Relaxed structures from a DFT study of O on C's site next to interstitial H in SiC (P63mc); 4H polytype

They can include metastable forms, forms that only their symmetry keeps from distorting, and reference structures, such as a clean host or a free molecule. Many lattices were held, and may come from another functional. Learned potentials proposed many of the starting structures, and made any amorphous part.

A supercell with the defect (47 C, 1 H, 1 O and 48 Si atoms, charge +1), relaxed in r2SCAN:
97
Lattice="9.2337 5.3311 0 -9.2337 5.3311 0 0 5.3311 10.0772" pbc="T T T"
Si 1.525 2.665 0.004
Si -6.148 5.344 0.015
Si -4.618 7.997 0.006
Si 4.626 7.996 0.01
C 1.49 2.648 1.941
C -1.553 2.655 1.878
C -6.161 5.338 1.906
C -3.081 5.32 1.887
C -0.001 5.326 1.889
C 3.075 5.326 1.886
C 6.15 5.324 1.888
C -4.636 7.991 1.902
C -1.554 7.974 1.882
C 1.534 7.986 1.887
C 4.615 7.992 1.896
C -0.011 10.615 1.853
Si -0.064 1.701 2.415
Si -4.62 4.44 2.523
Si -1.537 4.438 2.504
Si 4.61 4.439 2.521
Si 1.539 4.452 2.529
Si -6.182 7.11 2.539
Si -3.093 7.093 2.518
Si -0.008 7.102 2.516
Si 3.077 7.107 2.518
Si 6.141 7.098 2.52
Si -1.562 9.739 2.502
Si 1.54 9.76 2.499
O -0.393 12.051 4.112
C -1.518 4.423 4.394
C 1.601 4.552 4.413
C -6.219 7.132 4.44
C -3.102 7.086 4.414
C -0.01 7.112 4.411
C 6.152 7.111 4.42
C 3.089 7.15 4.413
C -1.585 9.709 4.402
C -4.618 9.78 4.417
C 1.518 9.791 4.394
C 4.605 9.789 4.416
Si -3.084 5.319 5.038
Si 0.013 5.349 5.037
Si 3.119 5.395 5.048
Si -1.565 7.961 5.04
Si 1.533 8.001 5.035
Si 4.617 8.021 5.045
Si 7.675 8.006 5.041
Si -0.063 10.545 4.989
Si -3.086 10.656 5.043
Si -4.621 8.006 5.053
Si 3.057 10.675 5.05
H -9.035 8.177 5.2
Si -7.543 8.223 5.201
C 0.01 5.329 6.924
C -4.603 8.003 6.937
C -1.533 7.997 6.924
C 1.543 8.006 6.92
C 4.624 8.007 6.932
C -6.136 10.682 6.939
C -3.074 10.663 6.927
C 0.004 10.705 6.863
C 3.081 10.664 6.93
C 6.165 10.66 6.922
C -1.516 13.314 6.914
C 1.616 13.368 7.033
Si 0.005 8.895 7.536
Si -1.533 6.219 7.554
Si 1.548 6.229 7.56
Si -6.102 8.919 7.62
Si -3.068 8.888 7.559
Si 3.079 8.889 7.565
Si 6.16 8.889 7.556
Si -1.541 11.55 7.552
Si -4.605 11.567 7.568
Si 1.56 11.568 7.555
Si 4.625 11.554 7.559
Si 0.019 14.221 7.569
C -1.538 6.218 9.445
C -0.002 8.896 9.438
C -1.535 11.547 9.444
C 1.538 11.55 9.447
C 1.538 6.221 9.458
C -6.137 8.902 9.495
C -3.078 8.887 9.451
C 3.07 8.882 9.467
C 6.157 8.884 9.451
C -4.612 11.557 9.461
C 4.617 11.552 9.453
C -0.003 14.207 9.45
Si 9.232 10.645 10.048
Si -1.543 7.998 10.052
Si -3.076 10.661 10.073
Si 0.003 10.666 10.072
Si 3.079 10.663 10.075
Si 6.156 10.661 10.071
Si -1.541 13.319 10.07
Si 1.545 13.327 10.073

A supercell with the defect (47 C, 1 H, 1 O and 48 Si atoms, charge +1), relaxed in HSE06:
97
Lattice="9.2337 5.3311 0 -9.2337 5.3311 0 0 5.3311 10.0772" pbc="T T T"
Si -4.608 2.665 0.01
Si 1.524 2.665 0.005
Si -6.148 5.345 0.016
Si -4.618 7.997 0.005
C 1.488 2.648 1.944
C -1.556 2.656 1.877
C -6.161 5.339 1.907
C -3.081 5.32 1.887
C -0.001 5.326 1.889
C 3.075 5.327 1.886
C 6.149 5.324 1.887
C -4.636 7.991 1.902
C -1.554 7.975 1.881
C 1.533 7.987 1.887
C 4.613 7.993 1.896
C -0.012 10.615 1.855
Si -0.068 1.703 2.417
Si -4.621 4.44 2.522
Si -1.538 4.438 2.503
Si 4.61 4.439 2.521
Si 1.54 4.453 2.531
Si -6.181 7.111 2.541
Si -3.093 7.093 2.518
Si -0.009 7.103 2.516
Si 3.076 7.107 2.518
Si 6.138 7.098 2.518
Si -1.563 9.739 2.503
Si 1.539 9.761 2.499
O -0.41 12.058 4.117
C -1.516 4.417 4.394
C 1.605 4.556 4.414
C -6.216 7.132 4.441
C -3.101 7.085 4.414
C -0.011 7.111 4.412
C 6.143 7.109 4.418
C 3.087 7.153 4.413
C -1.586 9.708 4.402
C -4.619 9.778 4.418
C 1.516 9.794 4.395
C 4.605 9.789 4.416
Si -3.083 5.317 5.037
Si 0.015 5.345 5.037
Si 3.12 5.399 5.049
Si -1.565 7.96 5.04
Si 1.531 8.002 5.035
Si 4.614 8.022 5.045
Si 7.665 7.997 5.034
Si -0.066 10.548 4.991
Si -3.089 10.654 5.042
Si -4.619 8.005 5.053
Si 3.058 10.675 5.05
H -9.016 8.167 5.193
Si -7.535 8.226 5.204
C 0.011 5.328 6.924
C -4.602 8.003 6.937
C -1.532 7.997 6.924
C 1.543 8.006 6.921
C 4.624 8.007 6.932
C -6.135 10.682 6.94
C -3.074 10.663 6.927
C 0.005 10.705 6.865
C 3.082 10.664 6.93
C 6.166 10.66 6.922
C -1.513 13.311 6.907
C 1.621 13.37 7.036
Si 0.006 8.896 7.536
Si -1.532 6.219 7.553
Si 1.548 6.229 7.56
Si -6.099 8.92 7.623
Si -3.067 8.888 7.559
Si 3.08 8.889 7.566
Si 6.163 8.888 7.553
Si -1.54 11.549 7.552
Si -4.605 11.567 7.568
Si 1.561 11.568 7.556
Si 4.625 11.554 7.559
Si 0.021 14.22 7.566
C -1.538 6.218 9.445
C -0.002 8.896 9.438
C 6.158 8.883 9.449
C -1.535 11.547 9.443
C 1.538 11.55 9.448
C -0.003 14.207 9.449
C 1.538 6.222 9.459
C -6.136 8.903 9.497
C -3.078 8.887 9.451
C 3.07 8.882 9.468
C -4.611 11.558 9.461
C 4.617 11.553 9.452
Si 9.232 10.646 10.048
Si -1.543 7.998 10.051
Si -3.076 10.661 10.073
Si 0.004 10.666 10.073
Si 3.079 10.663 10.075
Si 6.156 10.661 10.069
Si -1.541 13.32 10.07
Si 1.545 13.328 10.072

A supercell with the defect (47 C, 1 H, 1 O and 48 Si atoms, charge +1), relaxed in PBEsol:
97
Lattice="9.2337 5.3311 0 -9.2337 5.3311 0 0 5.3311 10.0772" pbc="T T T"
Si 1.526 2.664 0.002
Si -6.148 5.344 0.014
Si -4.618 7.996 0.005
Si 4.626 7.994 0.01
C 1.494 2.65 1.936
C -1.551 2.656 1.88
C -6.16 5.337 1.905
C -3.082 5.32 1.885
C -0.001 5.325 1.888
C 3.077 5.326 1.884
C 6.151 5.324 1.887
C -4.635 7.99 1.901
C -1.553 7.974 1.882
C 1.535 7.984 1.886
C 4.616 7.991 1.896
C -0.009 10.614 1.856
Si -0.056 1.706 2.413
Si -4.619 4.439 2.521
Si -1.539 4.439 2.503
Si 4.611 4.439 2.52
Si 1.541 4.452 2.524
Si -6.18 7.109 2.537
Si -3.093 7.093 2.517
Si -0.007 7.102 2.516
Si 3.078 7.105 2.517
Si 6.143 7.097 2.52
Si -1.56 9.741 2.503
Si 1.542 9.758 2.499
O -0.356 12.073 4.132
C -1.525 4.429 4.392
C 1.599 4.55 4.405
C -6.224 7.128 4.437
C -3.105 7.088 4.413
C -0.011 7.112 4.411
C 3.09 7.149 4.412
C 6.157 7.11 4.419
C -1.583 9.714 4.401
C -4.618 9.778 4.416
C 1.522 9.787 4.394
C 4.606 9.788 4.414
Si -3.085 5.32 5.037
Si 0.01 5.346 5.034
Si 3.119 5.393 5.047
Si -1.566 7.962 5.04
Si 1.533 7.999 5.035
Si 4.62 8.021 5.044
Si 7.677 8.012 5.046
Si -0.056 10.545 4.995
Si -3.085 10.656 5.043
Si 3.059 10.671 5.049
Si -4.626 8.006 5.051
Si -7.55 8.218 5.197
H 0.157 2.928 5.254
C 0.009 5.325 6.921
C -4.605 8 6.935
C -1.533 7.996 6.923
C 1.542 8.003 6.92
C 4.624 8.005 6.931
C -6.138 10.678 6.937
C -3.075 10.661 6.927
C 0.004 10.703 6.867
C 3.082 10.661 6.929
C 6.164 10.659 6.922
C -1.523 13.312 6.92
C 1.613 13.36 7.033
Si 0.005 8.895 7.536
Si -1.533 6.217 7.553
Si 1.546 6.225 7.558
Si -6.102 8.916 7.618
Si -3.069 8.885 7.558
Si 3.079 8.886 7.564
Si 6.159 8.888 7.557
Si -1.543 11.547 7.554
Si -4.606 11.565 7.566
Si 1.559 11.562 7.557
Si 4.624 11.552 7.558
Si 0.016 14.216 7.567
C -1.538 6.217 9.445
C -0.002 8.895 9.437
C -1.536 11.545 9.445
C 1.538 11.548 9.447
C -0.003 14.206 9.45
C 1.538 6.22 9.457
C -6.137 8.9 9.495
C -3.078 8.885 9.451
C 3.071 8.881 9.466
C 6.156 8.883 9.452
C -4.612 11.556 9.459
C 4.617 11.552 9.451
Si -0.001 15.976 10.047
Si -1.541 7.997 10.052
Si -3.076 10.66 10.072
Si 0.003 10.665 10.073
Si 3.08 10.662 10.073
Si 6.156 10.661 10.071
Si -1.541 13.319 10.07
Si 1.545 13.326 10.071

A supercell with the defect (47 C, 1 H, 1 O and 48 Si atoms, charge +1), relaxed in RPBE:
97
Lattice="9.2337 5.3311 0 -9.2337 5.3311 0 0 5.3311 10.0772" pbc="T T T"
Si 1.526 2.664 0.001
Si -6.148 5.343 0.014
Si -4.619 7.996 0.005
Si 4.626 7.994 0.009
C 1.495 2.65 1.933
C -1.55 2.655 1.88
C -6.16 5.337 1.905
C -3.082 5.32 1.885
C -0.001 5.325 1.888
C 3.077 5.325 1.883
C 6.151 5.324 1.888
C -4.635 7.99 1.902
C -1.553 7.974 1.882
C 1.536 7.983 1.887
C 4.616 7.991 1.897
C -0.008 10.613 1.854
Si -0.053 1.705 2.409
Si -4.619 4.439 2.521
Si -1.539 4.439 2.503
Si 4.612 4.439 2.52
Si 1.541 4.452 2.522
Si -6.18 7.109 2.537
Si -3.093 7.093 2.518
Si -0.007 7.102 2.516
Si 3.078 7.104 2.517
Si 6.144 7.098 2.521
Si -1.56 9.74 2.502
Si 1.542 9.757 2.499
O -0.332 12.077 4.136
C -1.527 4.434 4.391
C 1.597 4.55 4.403
C -6.23 7.13 4.437
C -3.107 7.089 4.413
C -0.011 7.113 4.411
C 3.092 7.147 4.412
C 6.163 7.112 4.42
C -1.582 9.715 4.401
C -4.618 9.779 4.415
C 1.523 9.785 4.394
C 4.605 9.789 4.414
Si -3.086 5.322 5.037
Si 0.01 5.347 5.034
Si 3.119 5.391 5.047
Si -1.567 7.963 5.039
Si 1.535 7.998 5.034
Si 4.622 8.021 5.044
Si -0.053 10.541 4.996
Si -3.085 10.657 5.042
Si 3.058 10.672 5.049
Si -4.628 8.006 5.051
Si 7.681 8.019 5.051
Si -7.56 8.218 5.197
H 0.152 2.943 5.262
C 0.009 5.325 6.921
C -4.605 8 6.935
C -1.533 7.995 6.923
C 1.542 8.002 6.92
C 4.623 8.004 6.931
C -6.139 10.677 6.937
C -3.075 10.66 6.927
C 0.004 10.701 6.868
C 3.082 10.66 6.929
C 6.164 10.659 6.923
C -1.525 13.313 6.924
C 1.611 13.358 7.032
Si 0.005 8.894 7.536
Si -1.533 6.217 7.553
Si 1.546 6.225 7.558
Si -6.103 8.915 7.617
Si -3.069 8.885 7.557
Si 3.079 8.885 7.564
Si 6.158 8.888 7.559
Si -1.543 11.547 7.554
Si -4.607 11.564 7.566
Si 1.559 11.56 7.557
Si 4.624 11.552 7.558
Si 0.015 14.216 7.568
C -1.538 6.217 9.445
C -0.002 8.894 9.436
C -1.536 11.545 9.444
C 1.538 11.547 9.447
C 1.538 6.22 9.456
C -6.138 8.9 9.494
C -3.078 8.885 9.45
C 3.071 8.88 9.464
C 6.156 8.883 9.453
C -4.612 11.556 9.459
C 4.617 11.551 9.451
C -0.003 14.205 9.45
Si -0.001 15.975 10.046
Si -1.541 7.996 10.052
Si -3.076 10.66 10.072
Si 0.003 10.664 10.073
Si 3.08 10.661 10.072
Si 6.156 10.661 10.071
Si -1.542 13.318 10.07
Si 1.544 13.325 10.071
